Relaxed structures from a DFT study of these cases:
- tricarbonyl(cycloheptatriene)molybdenum adsorbed on a full inhibitor layer of acetic acid (bound by AcOH + NH2* → C2H3O2* + NH3; 4.3 per nm²) on amorphous Si3N4 with 4.3 NH2 and 4.3 NH per nm²
- the reaction [C2H3O2]* + Mo(cht)(CO)3 → [C2H3O2]Mo(cht)(CO)2* + CO (Mo(cht)(CO)3 = tricarbonyl(cycloheptatriene)molybdenum) at a full inhibitor layer of acetic acid (bound by AcOH + NH2* → C2H3O2* + NH3; 4.3 per nm²) on amorphous Si3N4 with 4.3 NH2 and 4.3 NH per nm²
- tricarbonyl(cycloheptatriene)molybdenum adsorbed on a full inhibitor layer of acetic acid (bound by AcOH + NH2* → C2H3O2* + NH3; 4.3 per nm²), less one molecule per cell, on amorphous Si3N4 with 4.3 NH2 and 4.3 NH per nm²
- the reaction [C2H3O2]* + Mo(cht)(CO)3 → [C2H3O2]Mo(cht)(CO)2* + CO (Mo(cht)(CO)3 = tricarbonyl(cycloheptatriene)molybdenum) at a full inhibitor layer of acetic acid (bound by AcOH + NH2* → C2H3O2* + NH3; 4.3 per nm²), less one molecule per cell, on amorphous Si3N4 with 4.3 NH2 and 4.3 NH per nm²
- the reaction Mo(cht)(CO)3 → Mo(cht)(CO)2* + CO (Mo(cht)(CO)3 = tricarbonyl(cycloheptatriene)molybdenum) at a full inhibitor layer of acetic acid (bound by AcOH + NH2* → C2H3O2* + NH3; 4.3 per nm²), less one molecule per cell, on amorphous Si3N4 with 4.3 NH2 and 4.3 NH per nm²

They can include metastable forms and reference structures, such as a clean host or a free molecule. Learned potentials proposed many of the starting structures, and made any amorphous part.

A slab (C19H41MoN41O12Si31), relaxed in r2SCAN+rVV10 with the first 39 atoms held:
145
Lattice="10.7284 0 0 0.5929 10.8538 0 0 0 30" pbc="T T F"
H 2.188 4.547 6
H 5.754 2.33 6.18
H 10.494 4.261 6.169
H 3.997 7.335 6.398
H 6.981 8.052 6.417
H 3.483 2.948 6.589
H 6.258 10.457 6.727
H 5.228 4.859 6.786
Si 1.007 4.577 6.898
H 1.956 8.568 7.009
H 10.335 1.802 7.178
N 3.734 6.919 7.282
Si 5.192 1.868 7.478
N 3.711 2.662 7.536
N 8.811 6.255 7.483
H 2.967 10.382 7.474
N 5.474 0.144 7.553
H 8.732 0.884 7.606
H 11.187 8.916 7.608
N 0.959 6.191 7.706
Si 7.428 7.49 7.714
N 8.138 0.096 7.828
Si 4.791 5.75 7.882
Si 2.231 7.385 7.867
N 10.335 8.554 8.019
N 1.193 3.546 8.275
Si 10.277 6.88 8.401
N 3.258 10.443 8.433
Si 10.619 2.415 8.501
N 6.178 6.616 8.522
Si 6.697 0.455 8.707
N 6.376 2.136 8.839
Si 2.889 3.427 8.774
Si 9.291 9.658 8.783
Si 8.696 4.95 8.914
N 7.897 8.588 8.904
N 9.094 3.269 8.985
N 3.942 4.813 9.137
N 2.371 7.853 9.543
Si 2.261 0.796 9.617
N 0.537 1.144 9.578
Si 3.479 9.261 9.634
Si 7.492 3.039 9.833
N 9.804 5.954 9.79
N 7.269 4.744 9.882
N 3.081 2.266 9.994
N 4.973 8.634 10.014
Si 6.63 8.918 10.029
Si 6.415 6.2 10.209
N 7.107 10.529 10.34
N 9.647 10.505 10.315
Si 3.927 5.093 10.831
N 3.416 10.561 10.805
Si 10.524 0.25 10.906
Si 1.958 7.071 11.107
N 7.046 7.584 11.066
N 5.007 6.293 11.237
N 2.292 5.336 11.268
N 7.776 2.5 11.472
Si 10.029 5.745 11.46
Si 8.427 10.292 11.507
Si 3.668 2.46 11.61
N 4.659 3.803 11.642
Si 4.694 7.944 11.634
N 0.96 9.67 11.62
N 10.504 4.094 11.826
N 11.102 7.054 11.751
N 3.029 7.995 12.148
N 4.751 1.265 12.169
N 10.475 1.349 12.296
Si 9.427 2.742 12.259
Si 1.44 4.235 12.336
Si 4.379 10.711 12.25
N 8.952 8.83 12.375
Si 6.451 1.716 12.5
N 8.724 6.013 12.526
Si 7.916 7.482 12.498
Si 10.635 8.562 12.452
N 2.22 2.7 12.561
H 4.89 4.117 12.583
N 5.264 9.285 12.591
N 7.369 0.344 12.851
Si 2.135 9.363 12.858
Si 1.288 1.388 13.214
H 8.487 5.346 13.252
N 2.942 10.839 13.302
H 5.716 9.211 13.49
H 7.571 0.023 13.785
O 9.043 3.175 13.839
O 1.307 4.978 13.844
O 6.276 2.705 13.851
O 6.937 7.579 13.851
N 0.854 8.828 13.886
O 3.518 5.163 14.164
C 2.382 5.373 14.545
O 6.982 5.513 14.732
C 6.547 6.637 14.746
H 0.892 8.26 14.72
O 0.852 1.777 14.756
O 5.509 0.96 15.028
C 5.731 2.152 14.959
C 9 2.701 15.065
H 4.734 7.648 15.184
H 7.876 9.446 15.183
O 8.754 1.511 15.289
H 9.032 7.415 15.382
H 4.64 3.802 15.679
C 5.561 7.181 15.721
C 1.716 2.032 15.809
H 8.789 4.666 15.82
C 2.047 6.098 15.805
H 2.557 7.061 15.825
H 3.488 0.897 15.919
H 0.976 6.248 15.919
C 5.433 3.136 16.033
H 2.626 10.773 16.047
C 9.252 3.724 16.109
C 8.346 9.295 16.148
O 1.809 3.152 16.231
H 6.297 3.773 16.213
H 10.337 3.87 16.159
C 2.476 0.865 16.334
H 6.051 7.956 16.316
C 9 8.008 16.295
H 5.188 6.388 16.361
H 2.413 5.514 16.649
H 6.607 0.08 16.831
Mo 9.466 0.17 16.908
H 5.114 2.62 16.935
H 8.905 3.387 17.082
C 7.946 10.203 17.133
C 0.694 9.729 17.231
H 9.945 6.445 17.308
O 1.524 8.91 17.337
H 2.544 0.956 17.417
C 9.542 7.449 17.391
C 10.387 1.418 18.021
C 8.588 10.424 18.39
C 9.725 8.114 18.712
C 9.731 9.641 18.747
O 0.128 2.132 18.822
H 7.612 0.336 19.054
H 10.66 7.748 19.147
H 8.939 7.793 19.411
H 10.242 10.008 19.634

A slab (C10H33N41O10Si31), relaxed in r2SCAN+rVV10 with the first 39 atoms held:
125
Lattice="10.7284 0 0 0.5929 10.8538 0 0 0 25" pbc="T T F"
H 2.188 4.547 6
H 5.754 2.33 6.18
H 10.494 4.261 6.169
H 3.997 7.335 6.398
H 6.981 8.052 6.418
H 3.483 2.948 6.589
H 6.258 10.457 6.727
H 5.228 4.859 6.786
Si 1.007 4.577 6.898
H 1.956 8.568 7.009
H 10.335 1.802 7.179
N 3.734 6.919 7.282
Si 5.192 1.868 7.478
N 3.711 2.662 7.536
N 8.811 6.255 7.483
H 2.967 10.382 7.474
N 5.474 0.144 7.553
H 8.732 0.884 7.606
H 11.187 8.916 7.608
N 0.959 6.191 7.706
Si 7.428 7.49 7.714
N 8.138 0.096 7.828
Si 4.791 5.75 7.882
Si 2.231 7.385 7.867
N 10.335 8.554 8.019
N 1.193 3.546 8.275
Si 10.277 6.88 8.401
N 3.258 10.443 8.433
Si 10.619 2.415 8.501
N 6.178 6.616 8.522
Si 6.697 0.455 8.707
N 6.376 2.136 8.839
Si 2.889 3.427 8.774
Si 9.291 9.658 8.783
Si 8.696 4.95 8.914
N 7.897 8.588 8.904
N 9.094 3.269 8.985
N 3.942 4.813 9.137
N 2.371 7.853 9.543
Si 2.259 0.793 9.617
N 0.536 1.144 9.576
Si 3.484 9.259 9.635
Si 7.493 3.038 9.838
N 9.798 5.96 9.79
N 7.269 4.744 9.878
N 3.08 2.263 9.988
N 4.978 8.629 10.016
Si 6.633 8.918 10.032
Si 6.418 6.199 10.213
N 7.104 10.529 10.344
N 9.642 10.511 10.317
Si 3.932 5.091 10.829
N 3.418 10.558 10.808
Si 10.515 0.262 10.905
Si 1.969 7.068 11.104
N 7.044 7.588 11.085
N 5.01 6.289 11.238
N 2.302 5.337 11.276
N 7.775 2.505 11.478
Si 10.034 5.748 11.451
Si 8.419 10.297 11.516
Si 3.667 2.456 11.599
N 4.659 3.799 11.635
Si 4.708 7.941 11.641
N 0.963 9.687 11.623
N 0.386 7.05 11.749
N 10.516 4.108 11.83
N 4.75 1.263 12.148
N 3.036 7.997 12.14
N 10.466 1.36 12.292
Si 9.422 2.766 12.278
Si 1.447 4.235 12.334
Si 4.381 10.712 12.254
Si 10.652 8.562 12.437
N 8.976 8.834 12.364
Si 6.44 1.716 12.492
N 2.22 2.698 12.549
N 8.705 5.99 12.506
Si 7.943 7.488 12.502
H 4.889 4.107 12.577
N 5.25 9.284 12.604
Si 2.146 9.364 12.847
N 7.288 0.299 12.866
Si 1.284 1.393 13.2
N 2.937 10.845 13.304
H 8.765 5.481 13.381
H 5.798 9.244 13.449
H 7.778 0.247 13.755
O 6.276 2.718 13.834
O 9.069 3.181 13.853
O 1.337 4.951 13.864
O 6.947 7.557 13.852
N 0.875 8.793 13.88
O 3.547 5.164 14.212
C 2.402 5.334 14.579
H 0.965 8.099 14.606
O 0.849 1.796 14.738
C 5.632 2.279 14.949
C 8.957 2.558 15.047
O 5.2 1.157 15.06
C 7.17 7.064 15.088
O 8.622 1.406 15.174
O 8.212 6.545 15.409
H 5.117 6.747 15.5
H 5.707 4.32 15.621
H 2.751 0.077 15.917
C 1.616 1.833 15.866
C 2.04 5.999 15.873
H 0.973 6.197 15.947
C 5.552 3.321 16.019
H 2.614 6.921 15.975
C 5.973 7.242 15.966
H 5.736 8.306 16.044
H 10.304 3.83 16.062
H 8.64 4.371 16.121
C 9.275 3.485 16.173
O 1.976 2.888 16.321
H 1.648 10.679 16.33
C 1.903 0.496 16.464
H 4.584 3.249 16.51
H 2.33 5.329 16.682
H 6.329 3.099 16.755
H 6.163 6.829 16.953
H 9.151 2.972 17.123
H 2.17 0.609 17.511

A slab (C20H41MoN41O13Si31), relaxed in r2SCAN+rVV10 with the first 39 atoms held:
147
Lattice="10.7284 0 0 0.5929 10.8538 0 0 0 30" pbc="T T F"
H 2.188 4.547 6
H 5.754 2.33 6.18
H 10.494 4.261 6.169
H 3.997 7.335 6.398
H 6.981 8.052 6.417
H 3.483 2.948 6.589
H 6.258 10.457 6.727
H 5.228 4.859 6.786
Si 1.007 4.577 6.898
H 1.956 8.568 7.009
H 10.335 1.802 7.178
N 3.734 6.919 7.282
Si 5.192 1.868 7.478
N 3.711 2.662 7.536
N 8.811 6.255 7.483
H 2.967 10.382 7.474
N 5.474 0.144 7.553
H 8.732 0.884 7.606
H 11.187 8.916 7.608
N 0.959 6.191 7.706
Si 7.428 7.49 7.714
N 8.138 0.096 7.828
Si 4.791 5.75 7.882
Si 2.231 7.385 7.867
N 10.335 8.554 8.019
N 1.193 3.546 8.275
Si 10.277 6.88 8.401
N 3.258 10.443 8.433
Si 10.619 2.415 8.501
N 6.178 6.616 8.522
Si 6.697 0.455 8.707
N 6.376 2.136 8.839
Si 2.889 3.427 8.774
Si 9.291 9.658 8.783
Si 8.696 4.95 8.914
N 7.897 8.588 8.904
N 9.094 3.269 8.985
N 3.942 4.813 9.137
N 2.371 7.853 9.543
Si 2.253 0.792 9.617
N 0.529 1.143 9.579
Si 3.481 9.26 9.639
Si 7.492 3.037 9.838
N 9.796 5.964 9.789
N 7.27 4.746 9.884
N 3.076 2.261 9.987
N 4.976 8.629 10.01
Si 6.626 8.92 10.017
Si 6.41 6.2 10.212
N 7.1 10.525 10.346
N 9.641 10.501 10.32
Si 3.932 5.09 10.831
N 3.399 10.559 10.81
Si 10.512 0.26 10.912
Si 1.98 7.077 11.108
N 7.024 7.601 11.09
N 5.007 6.291 11.237
N 2.304 5.342 11.275
Si 10.053 5.746 11.446
N 7.772 2.493 11.473
Si 8.418 10.287 11.511
Si 3.659 2.452 11.601
N 4.657 3.792 11.635
N 0.95 9.686 11.641
N 0.392 7.055 11.745
Si 4.731 7.95 11.654
N 10.524 4.104 11.805
N 3.048 8.015 12.141
N 4.736 1.254 12.159
N 10.45 1.362 12.295
Si 9.421 2.774 12.265
Si 1.45 4.236 12.333
Si 4.347 10.712 12.269
N 8.964 8.823 12.379
Si 6.426 1.713 12.493
N 2.211 2.694 12.547
N 8.733 5.993 12.51
Si 7.942 7.468 12.494
Si 10.646 8.554 12.451
H 4.877 4.102 12.58
N 5.203 9.286 12.671
N 7.259 0.276 12.866
Si 2.135 9.361 12.864
H 6.098 9.468 13.102
Si 1.265 1.399 13.208
H 8.666 5.359 13.297
N 2.913 10.85 13.312
H 7.79 0.268 13.734
O 6.277 2.723 13.826
O 9.065 3.253 13.819
O 6.858 7.433 13.764
O 1.336 4.963 13.851
N 0.868 8.783 13.894
O 3.551 5.138 14.17
C 2.416 5.349 14.549
H 0.951 8.098 14.631
O 0.831 1.795 14.744
C 5.688 2.27 14.971
C 8.931 2.648 15.026
O 5.308 1.129 15.09
O 8.612 1.492 15.145
C 6.948 7.401 15.088
H 4.992 6.65 15.304
H 5.139 8.389 15.503
O 8.04 7.345 15.643
H 5.859 4.299 15.67
C 5.616 7.434 15.745
C 1.662 1.881 15.831
C 2.079 6.062 15.817
H 1.022 6.313 15.877
H 2.699 6.955 15.91
H 8.264 10.144 15.903
C 5.596 3.311 16.036
H 8.634 4.504 16.042
H 3.069 0.351 16.089
C 9.224 3.589 16.141
H 10.274 3.885 16.079
H 1.985 10.623 16.138
O 2.004 2.956 16.243
H 10.539 9.778 16.251
C 2.057 0.575 16.44
H 4.58 3.318 16.434
H 2.311 5.402 16.654
H 5.707 7.315 16.821
H 6.265 3.034 16.853
C 8.563 9.925 16.924
H 9.032 3.122 17.103
C 9.904 9.693 17.125
H 6.491 10.042 17.424
H 2.085 0.684 17.523
Mo 8.568 7.669 17.776
C 7.462 9.768 17.822
C 9.957 6.308 17.931
O 10.77 5.521 18.208
C 7.511 6.161 18.34
H 0.87 9.351 18.364
C 10.549 9.628 18.486
O 6.881 5.212 18.603
H 10.535 10.615 18.971
C 7.469 9.21 19.118
C 1.055 2.742 19.173
C 9.883 8.579 19.358
O 1.854 3.384 19.638
H 6.495 9.101 19.584
C 8.561 8.651 19.831
H 10.555 7.98 19.963
H 8.304 8.1 20.729

A slab (C19H41MoN41O12Si31), relaxed in r2SCAN+rVV10 with the first 39 atoms held:
145
Lattice="10.7284 0 0 0.5929 10.8538 0 0 0 30" pbc="T T F"
H 2.188 4.547 6
H 5.754 2.33 6.18
H 10.494 4.261 6.169
H 3.997 7.335 6.398
H 6.981 8.052 6.417
H 3.483 2.948 6.589
H 6.258 10.457 6.727
H 5.228 4.859 6.786
Si 1.007 4.577 6.898
H 1.956 8.568 7.009
H 10.335 1.802 7.178
N 3.734 6.919 7.282
Si 5.192 1.868 7.478
N 3.711 2.662 7.536
N 8.811 6.255 7.483
H 2.967 10.382 7.474
N 5.474 0.144 7.553
H 8.732 0.884 7.606
H 11.187 8.916 7.608
N 0.959 6.191 7.706
Si 7.428 7.49 7.714
N 8.138 0.096 7.828
Si 4.791 5.75 7.882
Si 2.231 7.385 7.867
N 10.335 8.554 8.019
N 1.193 3.546 8.275
Si 10.277 6.88 8.401
N 3.258 10.443 8.433
Si 10.619 2.415 8.501
N 6.178 6.616 8.522
Si 6.697 0.455 8.707
N 6.376 2.136 8.839
Si 2.889 3.427 8.774
Si 9.291 9.658 8.783
Si 8.696 4.95 8.914
N 7.897 8.588 8.904
N 9.094 3.269 8.985
N 3.942 4.813 9.137
N 2.371 7.853 9.543
Si 2.253 0.792 9.615
N 0.53 1.142 9.577
Si 3.478 9.261 9.64
Si 7.49 3.038 9.836
N 9.795 5.966 9.789
N 7.271 4.747 9.887
N 3.078 2.26 9.983
N 4.975 8.632 10.009
Si 6.625 8.922 10.015
Si 6.409 6.202 10.214
N 7.101 10.527 10.344
N 9.643 10.503 10.317
Si 3.931 5.09 10.83
N 3.398 10.561 10.81
Si 10.518 0.253 10.909
Si 1.982 7.081 11.113
N 7.012 7.608 11.099
N 5.005 6.291 11.237
N 2.305 5.345 11.28
Si 10.052 5.751 11.448
N 7.771 2.486 11.469
Si 8.421 10.287 11.507
Si 3.659 2.451 11.595
N 4.659 3.79 11.63
N 0.956 9.676 11.629
N 0.394 7.055 11.75
Si 4.737 7.952 11.655
N 10.521 4.106 11.803
N 4.737 1.251 12.149
N 3.053 8.019 12.145
N 10.453 1.359 12.29
Si 9.425 2.768 12.252
Si 1.448 4.235 12.331
Si 4.345 10.711 12.27
N 8.964 8.823 12.371
Si 6.425 1.706 12.485
N 2.21 2.692 12.536
N 8.735 6.005 12.516
Si 7.936 7.477 12.505
Si 10.646 8.557 12.455
H 4.869 4.099 12.578
N 5.205 9.286 12.684
N 7.253 0.269 12.863
Si 2.132 9.365 12.869
H 6.125 9.501 13.047
Si 1.268 1.4 13.208
H 8.616 5.333 13.263
N 2.914 10.852 13.313
H 7.759 0.219 13.744
O 6.276 2.712 13.827
O 9.055 3.254 13.804
O 6.863 7.401 13.784
O 1.334 4.942 13.861
N 0.859 8.808 13.889
O 3.551 5.005 14.189
C 2.425 5.238 14.584
O 0.83 1.82 14.734
H 0.896 8.245 14.725
C 5.649 2.254 14.946
O 5.236 1.122 15.04
C 8.928 2.64 14.999
O 8.671 1.466 15.111
C 6.862 7.592 15.098
H 5.05 6.476 15.231
H 4.905 8.199 15.533
H 5.886 4.254 15.712
C 5.538 7.323 15.716
O 7.87 7.96 15.686
H 2.436 6.961 15.808
H 2.834 0.197 15.931
C 1.596 1.885 15.869
C 2.125 5.916 15.88
C 5.553 3.272 16.036
H 8.579 4.51 15.973
C 9.146 3.59 16.125
H 10.203 3.869 16.141
H 1.069 5.878 16.132
O 1.899 2.955 16.325
H 1.746 10.69 16.321
H 4.517 3.319 16.374
C 1.951 0.564 16.462
H 7.451 0.577 16.678
H 2.71 5.45 16.67
H 5.643 7.174 16.788
H 6.078 10.176 16.767
H 6.16 2.924 16.875
H 8.879 3.14 17.076
O 0.755 8.526 17.106
C 10.329 8.472 17.268
H 2.197 0.689 17.514
C 7.278 0.011 17.582
C 6.727 10.107 17.636
Mo 8.453 8.412 17.789
C 8.903 6.589 18.209
H 9.074 0.81 18.373
O 9.185 5.489 18.485
H 5.351 8.692 18.476
C 6.334 9.13 18.606
C 8.205 0.262 18.742
C 9.278 9.811 19.345
H 7.727 0.895 19.503
H 10.321 9.784 19.643
C 7.099 8.614 19.672
C 8.445 8.898 20.017
H 6.635 7.804 20.225
H 8.892 8.233 20.747

A slab (C18H40MoN42O11Si31), relaxed in r2SCAN+rVV10 with the first 39 atoms held:
143
Lattice="10.7284 0 0 0.5929 10.8538 0 0 0 27.5" pbc="T T F"
H 2.188 4.547 6
H 5.754 2.33 6.18
H 10.494 4.261 6.169
H 3.997 7.335 6.398
H 6.981 8.052 6.417
H 3.483 2.948 6.589
H 6.258 10.457 6.727
H 5.228 4.859 6.786
Si 1.007 4.577 6.898
H 1.956 8.568 7.009
H 10.335 1.802 7.178
N 3.734 6.919 7.282
Si 5.192 1.868 7.478
N 3.711 2.662 7.536
N 8.811 6.255 7.483
H 2.967 10.382 7.474
N 5.474 0.144 7.553
H 8.732 0.884 7.605
H 11.187 8.916 7.608
N 0.959 6.191 7.706
Si 7.428 7.49 7.714
N 8.138 0.096 7.828
Si 4.791 5.75 7.882
Si 2.231 7.385 7.867
N 10.335 8.554 8.019
N 1.193 3.546 8.275
Si 10.277 6.88 8.401
N 3.258 10.443 8.433
Si 10.619 2.415 8.501
N 6.178 6.616 8.522
Si 6.697 0.455 8.707
N 6.376 2.136 8.839
Si 2.889 3.427 8.774
Si 9.291 9.658 8.783
Si 8.696 4.95 8.914
N 7.897 8.588 8.904
N 9.094 3.269 8.985
N 3.942 4.813 9.137
N 2.371 7.853 9.543
Si 2.258 0.794 9.617
N 0.536 1.142 9.574
Si 3.482 9.262 9.637
Si 7.491 3.036 9.835
N 9.802 5.958 9.783
N 7.269 4.742 9.881
N 3.09 2.258 9.985
N 4.978 8.641 10.043
Si 6.638 8.912 10.037
Si 6.417 6.197 10.213
N 7.103 10.526 10.34
N 9.642 10.513 10.325
Si 3.931 5.095 10.828
N 3.414 10.559 10.808
Si 10.519 0.269 10.917
Si 1.958 7.08 11.109
N 7.063 7.575 11.072
N 5.008 6.296 11.242
N 2.299 5.35 11.268
Si 10.04 5.742 11.439
N 7.754 2.481 11.468
Si 8.418 10.313 11.515
Si 3.668 2.453 11.603
N 4.662 3.796 11.627
N 0.951 9.683 11.634
N 11.101 7.059 11.748
Si 4.681 7.943 11.651
N 10.523 4.105 11.81
N 4.741 1.256 12.185
N 3.018 8 12.16
N 10.482 1.367 12.294
Si 9.402 2.766 12.323
Si 1.443 4.233 12.303
Si 4.367 10.702 12.262
Si 10.627 8.568 12.445
N 8.94 8.847 12.399
Si 6.441 1.724 12.487
N 2.219 2.708 12.528
N 8.711 5.984 12.484
Si 7.931 7.471 12.5
H 4.878 4.107 12.572
N 5.271 9.272 12.628
N 7.362 0.366 12.877
Si 2.123 9.37 12.877
Si 1.295 1.408 13.195
N 2.926 10.851 13.305
H 8.813 5.535 13.389
H 5.464 9.127 13.613
H 7.831 10.712 13.739
O 6.191 2.757 13.816
N 8.948 3.034 13.944
O 1.351 4.923 13.864
O 6.996 7.461 13.907
N 0.839 8.808 13.893
O 3.563 5.232 14.087
H 8.221 3.695 14.166
C 2.436 5.33 14.53
H 9.713 3.1 14.6
O 0.793 1.842 14.736
H 0.928 8.174 14.672
C 5.871 2.299 15.022
C 7.062 6.635 14.978
H 9.177 0.46 15.128
O 5.8 1.095 15.247
O 7.984 5.874 15.18
H 8.413 9.251 15.158
H 4.979 6.565 15.317
O 2.837 2.381 15.514
H 4.984 4.12 15.581
C 1.649 2.292 15.691
O 3.648 9.252 15.79
C 2.136 5.914 15.878
C 5.889 6.798 15.874
C 8.583 0.244 16.01
C 5.65 3.375 16.018
H 2.606 6.897 15.956
H 1.066 5.988 16.065
C 8.556 9.791 16.092
H 6.609 3.861 16.221
H 5.823 7.842 16.188
C 4.6 9.795 16.189
H 8.717 2.233 16.642
H 2.595 5.277 16.637
H 0.188 3.448 16.714
H 5.98 6.158 16.746
C 8.321 1.25 16.876
C 0.925 2.674 16.942
H 5.221 2.969 16.928
Mo 6.104 10.624 17.109
H 7.9 8.122 17.222
H 0.38 1.81 17.325
C 8.284 9.135 17.256
H 1.629 3.025 17.689
C 4.133 0.799 17.969
C 7.428 1.174 18.017
H 6.999 2.109 18.364
C 5.735 9.299 18.465
O 3.308 1.373 18.553
C 8.711 9.694 18.589
H 9.779 9.949 18.564
C 7.293 0.074 18.834
O 5.478 8.485 19.254
H 8.546 8.962 19.377
H 6.756 0.175 19.769

A slab (C18H40MoN42O11Si31), relaxed in r2SCAN+rVV10 with the first 39 atoms held:
143
Lattice="10.7284 0 0 0.5929 10.8538 0 0 0 27.5" pbc="T T F"
H 2.188 4.547 6
H 5.754 2.33 6.18
H 10.494 4.261 6.169
H 3.997 7.335 6.398
H 6.981 8.052 6.417
H 3.483 2.948 6.589
H 6.258 10.457 6.727
H 5.228 4.859 6.786
Si 1.007 4.577 6.898
H 1.956 8.568 7.009
H 10.335 1.802 7.178
N 3.734 6.919 7.282
Si 5.192 1.868 7.478
N 3.711 2.662 7.536
N 8.811 6.255 7.483
H 2.967 10.382 7.474
N 5.474 0.144 7.553
H 8.732 0.884 7.605
H 11.187 8.916 7.608
N 0.959 6.191 7.706
Si 7.428 7.49 7.714
N 8.138 0.096 7.828
Si 4.791 5.75 7.882
Si 2.231 7.385 7.867
N 10.335 8.554 8.019
N 1.193 3.546 8.275
Si 10.277 6.88 8.401
N 3.258 10.443 8.433
Si 10.619 2.415 8.501
N 6.178 6.616 8.522
Si 6.697 0.455 8.707
N 6.376 2.136 8.839
Si 2.889 3.427 8.774
Si 9.291 9.658 8.783
Si 8.696 4.95 8.914
N 7.897 8.588 8.904
N 9.094 3.269 8.985
N 3.942 4.813 9.137
N 2.371 7.853 9.543
Si 2.257 0.795 9.616
N 0.537 1.141 9.566
Si 3.482 9.261 9.635
Si 7.495 3.032 9.838
N 9.798 5.96 9.785
N 7.27 4.739 9.884
N 3.077 2.264 9.993
N 4.978 8.64 10.033
Si 6.638 8.913 10.035
Si 6.42 6.195 10.213
N 7.101 10.526 10.335
N 9.64 10.525 10.319
Si 3.931 5.094 10.829
N 3.411 10.559 10.81
Si 10.518 0.276 10.908
Si 1.961 7.073 11.107
N 7.057 7.577 11.074
N 5.01 6.293 11.241
N 2.304 5.345 11.283
Si 10.038 5.742 11.445
N 7.762 2.472 11.47
Si 8.418 10.33 11.509
Si 3.662 2.457 11.608
N 4.657 3.798 11.632
Si 4.692 7.943 11.641
N 0.955 9.688 11.616
N 11.102 7.062 11.739
N 10.523 4.103 11.807
N 4.739 1.261 12.175
N 3.027 7.996 12.152
N 10.484 1.367 12.283
Si 9.405 2.768 12.337
Si 1.438 4.231 12.32
Si 4.373 10.708 12.256
Si 10.631 8.574 12.429
N 8.946 8.858 12.378
Si 6.436 1.737 12.491
N 8.715 5.998 12.501
Si 7.935 7.486 12.5
N 2.226 2.704 12.566
H 4.891 4.103 12.575
N 5.272 9.279 12.614
Si 2.129 9.367 12.848
N 7.354 0.371 12.884
Si 1.279 1.395 13.204
N 2.933 10.839 13.314
H 8.795 5.524 13.395
H 5.527 9.146 13.584
H 7.718 10.659 13.689
O 6.225 2.798 13.795
O 1.296 4.956 13.853
O 6.982 7.535 13.887
N 0.856 8.801 13.873
N 8.967 3.062 13.958
H 8.143 3.601 14.167
O 3.492 5.077 14.271
H 9.72 3.263 14.603
C 2.341 5.299 14.603
H 0.932 8.13 14.622
O 0.778 1.848 14.707
C 5.82 2.257 14.969
C 7.018 6.757 14.998
H 8.501 0.591 15.143
O 5.576 1.075 15.071
O 7.937 6.011 15.25
H 8.619 9.106 15.242
H 4.983 6.375 15.33
H 3.243 1.069 15.749
H 4.905 3.955 15.819
C 5.793 6.92 15.829
C 1.369 2.087 15.908
C 1.968 5.972 15.889
H 0.904 6.192 15.936
H 5.502 7.966 15.901
C 8.886 0.048 16
H 2.567 6.877 16.01
C 9.29 9.483 16.008
C 5.71 3.258 16.067
H 6.629 3.844 16.138
H 1.918 0.064 16.266
C 2.346 1.061 16.373
O 1.04 3.065 16.53
H 2.212 5.296 16.71
H 5.953 6.503 16.821
H 9.334 1.919 16.865
H 9.408 7.558 16.861
C 9.769 8.578 16.938
C 9.401 0.849 17.026
H 5.503 2.755 17.008
H 1.146 9.012 17.176
O 5.412 9.968 17.178
H 2.62 1.255 17.406
C 6.542 10.071 17.417
C 10.984 8.834 17.797
Mo 8.398 10.274 18.026
C 9.912 0.44 18.303
H 0.459 7.947 18.397
C 10.74 10.001 18.723
H 10.006 1.233 19.036
C 6.988 0.834 19.132
C 7.993 8.911 19.4
O 6.441 1.662 19.724
H 10.983 9.867 19.77
O 7.808 8.087 20.184
